Relaxed surfaces of Pb2MoO5 (C2/m)

Miller indices refer to the conventional cell with roughly a = 14.2 Å, b = 5.8 Å, c = 7.3 Å, beta = 114.2°. A slab's termination, or an adsorbate's site, needn't be the most stable one. Unless it was free, the lattice is the bulk crystal's, which may come from another functional.

A (11-1) slab (6 Mo, 30 O and 12 Pb atoms), relaxed in r2SCAN:
48
Lattice="7.7001 0 0 -2.7838 7.988 0 0 0 28.4344" pbc="T T F"
Pb -1.195 6.981 7.198
O 0.849 6.574 8.104
O 1.248 0.623 8.513
Pb 1.714 2.846 8.653
O 5.503 5.65 8.738
O 4.247 2.971 8.938
O -0.611 3.315 9.413
Mo 5.49 4.045 9.564
Mo 1.514 6.714 9.767
O 2.901 7.749 9.827
O 1.96 5.092 10.37
Pb 0.649 0.106 10.621
O 1.718 2.179 10.794
O 0.261 7.376 10.834
O 5.171 4.265 11.276
Pb 3.726 1.893 11.923
Pb 0.688 3.797 12.068
O 6.908 1.534 12.499
O 2.739 3.613 13.12
Pb 3.822 5.674 13.114
O 2.325 0.688 13.481
O -1.303 5.843 13.631
O 1.5 6.519 13.823
Mo -0.149 7.057 14.182
Mo 6.742 1.596 14.252
O 5.093 2.134 14.611
O 0.196 2.81 14.803
O 4.268 7.964 14.953
Pb 2.771 2.979 15.32
O 3.854 5.04 15.314
O -0.315 7.119 15.936
Pb 5.905 4.856 16.366
Pb 2.867 6.76 16.511
O 1.422 4.388 17.158
O 6.331 1.277 17.601
O 4.875 6.473 17.64
Pb 1.027 0.559 17.813
O 4.633 3.561 18.064
O 3.692 0.904 18.607
Mo 5.079 1.939 18.668
Mo 1.103 4.608 18.87
O -0.496 5.338 19.021
O 2.346 5.682 19.496
O 1.09 3.003 19.696
Pb 4.879 5.807 19.781
O 0.428 0.042 19.922
O 5.744 2.079 20.331
Pb 0.087 1.672 21.236

A (310) slab (6 Mo, 30 O and 12 Pb atoms), relaxed in r2SCAN with the first 16 atoms held:
48
Lattice="7.3577 0 0 -2.8452 10.9034 0 0 0 24.3292" pbc="T T F"
O 5.6 0.838 10.778
O -0.78 10.103 11.092
O 1.667 6.661 11.303
O 4.106 8.543 11.36
O 4.114 3.175 11.547
Pb 1.727 8.905 11.843
Pb -0.136 5.415 12.037
Mo 5.126 1.86 12.142
Mo -1.791 9.162 12.187
Pb 3.47 5.607 12.293
Pb 1.608 2.117 12.486
O -0.78 7.847 12.782
O 6.586 2.479 12.969
O 1.667 4.361 13.026
O 4.114 0.919 13.237
O -2.266 10.184 13.551
O 5.539 5.279 7.513
O 1.992 3.553 7.569
O 6.703 2.279 8.002
O 4.112 7.763 7.968
O 4.251 0.625 8.122
Pb 4.418 2.84 8.428
Mo 0.873 2.868 8.721
Mo 5.074 6.477 8.684
Pb -0.268 10.184 8.674
Pb 3.228 10.45 8.756
Pb 1.56 6.749 9.036
O 1.717 1.485 9.439
O -0.8 7.132 9.49
O 1.592 9.053 9.542
O 3.986 5.614 9.816
O 0.561 4.043 10.014
O 2.774 6.978 14.315
O -0.652 5.407 14.514
O 1.742 1.969 14.787
O 4.134 3.889 14.839
O 1.617 9.537 14.89
Pb 1.774 4.273 15.294
Pb 0.106 0.572 15.573
Mo 5.618 4.545 15.645
Mo 2.462 8.154 15.608
Pb 3.602 0.838 15.656
Pb -1.084 8.182 15.901
O -0.917 10.396 16.207
O 3.989 8.743 16.328
O -0.777 3.258 16.361
O 5.153 5.743 16.816
O 1.343 7.469 16.76

A (100) slab (4 Mo, 20 O and 8 Pb atoms), relaxed in r2SCAN:
32
Lattice="5.8175 0 0 0 7.3577 0 0 0 28.9405" pbc="T T F"
O 0 5.673 7.518
Mo 0 5.118 9.126
O 1.412 4.052 9.409
O 4.405 4.052 9.409
Pb 0 1.601 9.464
O 0 6.591 10.189
O 1.478 1.701 11.186
O 4.339 1.701 11.186
Pb 2.909 3.573 11.247
Pb 2.909 7.239 11.175
O 0 4.201 12.36
Pb 0 1.838 12.963
O 1.434 6.684 13.065
O 4.384 6.684 13.065
Mo 0 5.677 13.357
O 2.909 2.643 13.897
O 0 5.204 15.044
Mo 2.909 2.169 15.584
O 1.475 1.162 15.875
O 4.343 1.162 15.875
Pb 2.909 6.009 15.978
O 2.909 3.646 16.581
Pb 0 4.274 17.693
Pb 0 0.608 17.765
O 1.431 6.146 17.755
O 4.387 6.146 17.755
O 2.909 1.256 18.751
O 1.497 3.795 19.532
O 4.321 3.795 19.532
Pb 2.909 6.245 19.477
Mo 2.909 2.728 19.815
O 2.909 2.174 21.422

A (110) slab (4 Mo, 20 O and 8 Pb atoms), relaxed in r2SCAN with the first 12 atoms held:
32
Lattice="7.3577 0 0 -2.8452 7.1552 0 0 0 25.0802" pbc="T T F"
Pb 4.572 6.414 10.605
Mo 1.054 6.807 10.78
O 4.512 4.192 11.227
O 3.425 1.209 11.473
O 2.065 5.948 11.94
Pb 2.709 3.462 12.475
Pb -1.042 3.754 12.605
O -0.398 1.267 13.14
O -1.758 6.006 13.607
O 4.512 3.023 13.853
Mo 0.613 0.409 14.3
Pb 4.453 0.801 14.475
O -0.16 3.565 7.763
Pb -0.779 5.955 7.795
O 1.237 1.085 8.561
O 4.717 5.313 8.617
Mo 0.671 2.685 9.058
Pb 4.425 3.186 9.194
O 2.063 7.14 9.413
O 2.057 3.63 9.647
O -0.382 5.851 10.187
O -0.517 2.487 10.346
O 2.184 4.728 14.734
O 2.049 1.364 14.893
O -0.39 3.585 15.434
O 6.962 0.075 15.667
Pb 4.6 4.029 15.886
Mo 0.996 4.53 16.022
O 4.308 1.903 16.463
O 0.43 6.131 16.519
Pb 2.446 1.26 17.285
O 1.827 3.65 17.317

A (001) slab (4 Mo, 20 O and 8 Pb atoms), relaxed in r2SCAN:
32
Lattice="5.8175 0 0 2.9088 7.1296 0 0 0 29.4092" pbc="T T F"
O 5.818 0.014 7.608
Mo 2.909 6.647 9.24
O 2.909 4.877 9.416
Pb 2.909 2.183 9.628
O 1.413 0.231 10.111
O 4.404 0.231 10.111
Pb 5.818 4.587 10.71
O 1.45 2.889 11.313
O 4.367 2.889 11.313
Pb 5.818 1.257 12.118
O 4.424 5.582 12.752
O 7.211 5.582 12.752
Pb 2.909 3.456 13.007
O 2.909 0.891 13.438
Mo 5.818 6.264 13.612
O 5.818 2.954 14.073
O 5.818 5.854 15.337
Mo 5.818 2.544 15.797
O 5.818 0.789 15.972
Pb 2.909 5.353 16.403
O 1.394 3.227 16.658
O 4.424 3.227 16.658
Pb 2.909 0.423 17.291
O 4.367 5.92 18.096
O 7.268 5.92 18.096
Pb 5.818 4.221 18.7
O 1.496 1.448 19.298
O 4.322 1.448 19.298
Pb 2.909 6.626 19.782
O 2.909 3.932 19.994
Mo 2.909 2.162 20.169
O 2.909 1.665 21.801

A (210) slab (10 Mo, 50 O and 20 Pb atoms), relaxed in r2SCAN with the first 32 atoms held:
80
Lattice="7.3577 0 0 1.6672 17.5019 0 0 0 26.2997" pbc="T T F"
O 1.667 8.789 10.99
Pb 1.727 11.095 11.072
O 3.741 15.707 11.283
Mo 5.566 11.416 11.358
O 5.6 2.977 11.636
O 4.114 5.421 11.924
O 8.627 14.232 11.856
Pb 7.222 7.714 11.957
Pb 3.47 7.953 12.17
O 6.578 10.246 12.203
O 2.065 1.435 12.27
O 5.092 12.689 12.491
Mo 5.126 4.251 12.769
O 8.619 17.461 12.844
Pb 1.608 4.572 13.055
O 1.667 6.878 13.137
Pb 4.572 0.41 13.245
O 6.18 15.606 13.163
Mo 1.054 0.731 13.531
O 6.586 5.023 13.456
O 2.755 9.795 13.809
O 4.114 3.547 14.029
O 1.269 12.238 14.097
Pb 4.377 14.531 14.13
Pb 7.983 14.77 14.343
O 6.578 8.252 14.443
O 3.733 17.063 14.376
O 0.58 2.004 14.664
Mo 2.28 11.068 14.942
O 4.106 6.776 15.017
Pb 6.12 11.389 15.227
O 6.18 13.695 15.31
O 5.564 6.577 7.6
O 4.231 9.185 7.589
O 1.905 5.062 7.999
Pb 3.704 11.464 8.233
Mo 5.109 7.962 8.542
O 6.678 3.782 8.701
Pb 1.535 8.443 8.739
Pb 4.382 4.395 8.941
O 1.831 10.641 8.851
O 4.27 2.163 9.047
Mo 0.851 4.518 9.275
O 6.554 8.673 9.322
O 8.719 15.919 9.606
O 2.928 13.435 9.668
O 3.962 7.35 9.757
Pb 2.592 0.973 9.884
Pb 6.096 1.305 9.922
O 1.779 3.284 10.151
O 6.572 12.17 10.164
O 7.891 5.834 10.417
O 4.136 10.67 10.509
Mo 2.332 14.834 10.58
Pb 6.138 15.23 10.939
O 4.466 0.075 10.96
O 1.714 4.907 15.34
Pb 1.708 7.254 15.36
Mo 5.515 7.65 15.72
O 3.711 11.814 15.791
O 7.314 16.65 15.883
O 4.4 1.698 16.149
O 1.275 10.314 16.135
Pb 7.441 3.677 16.377
Pb 3.588 4.009 16.415
O 3.885 15.133 16.543
O 4.919 9.049 16.631
O 6.485 6.564 16.693
Mo 5.328 0.464 17.025
O 8.651 13.811 16.977
O 1.91 2.819 17.252
Pb 1.798 0.587 17.358
O 6.016 11.843 17.448
O 6.859 1.2 17.599
Pb 6.312 14.04 17.561
Mo 2.738 14.522 17.758
Pb 4.143 11.02 18.066
O 5.942 17.422 18.3
O 3.616 13.299 18.711
O 2.283 15.907 18.699

A (510) slab (10 Mo, 50 O and 20 Pb atoms), relaxed in r2SCAN with the first 42 atoms held:
80
Lattice="7.3577 0 0 -2.8452 15.9455 0 0 0 28.8707" pbc="T T F"
Pb -1.238 15.271 11.621
Pb -0.136 2.642 11.904
O 4.106 5.841 11.928
O -0.78 7.422 12.008
O 5.092 12.27 12.041
O 2.755 9.09 12.06
O 1.269 13.937 12.092
Pb 3.47 2.773 12.196
O 3.741 15.518 12.172
Pb 1.727 6.089 12.479
O 1.667 1.396 12.639
Mo 5.566 6.265 12.871
O -0.78 4.852 13.164
O 1.269 11.202 13.322
Mo 2.28 9.789 13.615
O -1.178 14.657 13.846
Pb -1.238 9.965 14.006
O 4.106 0.535 14.314
Pb 4.377 13.281 14.289
O 6.578 2.116 14.393
O 2.755 3.783 14.445
O 5.092 6.964 14.426
O 1.269 8.631 14.477
O 3.741 10.212 14.557
Pb 0.625 13.412 14.581
Pb 1.727 0.783 14.864
O -1.178 12.036 15.025
Mo 5.566 0.959 15.256
O 3.733 15.491 15.549
O 1.269 5.896 15.707
Mo 2.28 4.482 16
O -1.178 9.351 16.231
Pb 6.12 4.658 16.392
Pb 4.377 7.975 16.675
O 1.261 11.175 16.699
O 5.092 1.658 16.811
O 3.733 12.755 16.778
O -0.09 14.423 16.83
O 1.269 3.325 16.862
O 3.741 4.906 16.942
Pb 0.625 8.106 16.966
Pb -1.119 11.422 17.249
O 5.586 3.871 7.515
O 4.153 6.059 8.626
Mo 5.07 4.577 8.979
Pb 1.601 4.693 9.283
O 1.466 9.452 9.382
Pb -0.222 8.043 9.646
O 3.929 11.13 9.61
O -0.796 12.49 9.574
O 2.737 14.303 9.748
O 3.89 3.496 9.807
Pb 3.319 8.263 9.817
O -0.787 4.872 9.97
Pb 1.637 11.534 10.13
O 1.643 6.744 10.282
Mo -1.916 11.507 10.483
O -1.059 9.992 10.829
O 4.076 0.571 10.933
Mo 2.27 15.1 11.21
O 1.619 4.005 11.477
O -1.13 6.743 17.394
Mo 2.732 11.593 17.66
O 3.771 10.176 17.938
O 1.549 0.756 18.042
Mo -0.44 15.186 18.387
O 6.204 4.003 18.589
Pb 3.364 15.159 18.741
O 1.276 5.876 18.901
Pb 4.528 2.484 19.053
O 3.957 7.252 19.064
O 2.265 12.39 19.122
Pb 0.711 2.705 19.225
O -1.56 14.203 19.297
O 1.072 15.563 19.26
O 6.38 1.295 19.489
Pb 6.246 6.054 19.587
Mo 2.777 6.17 19.892
O 3.694 4.689 20.244
O 2.261 6.876 21.356
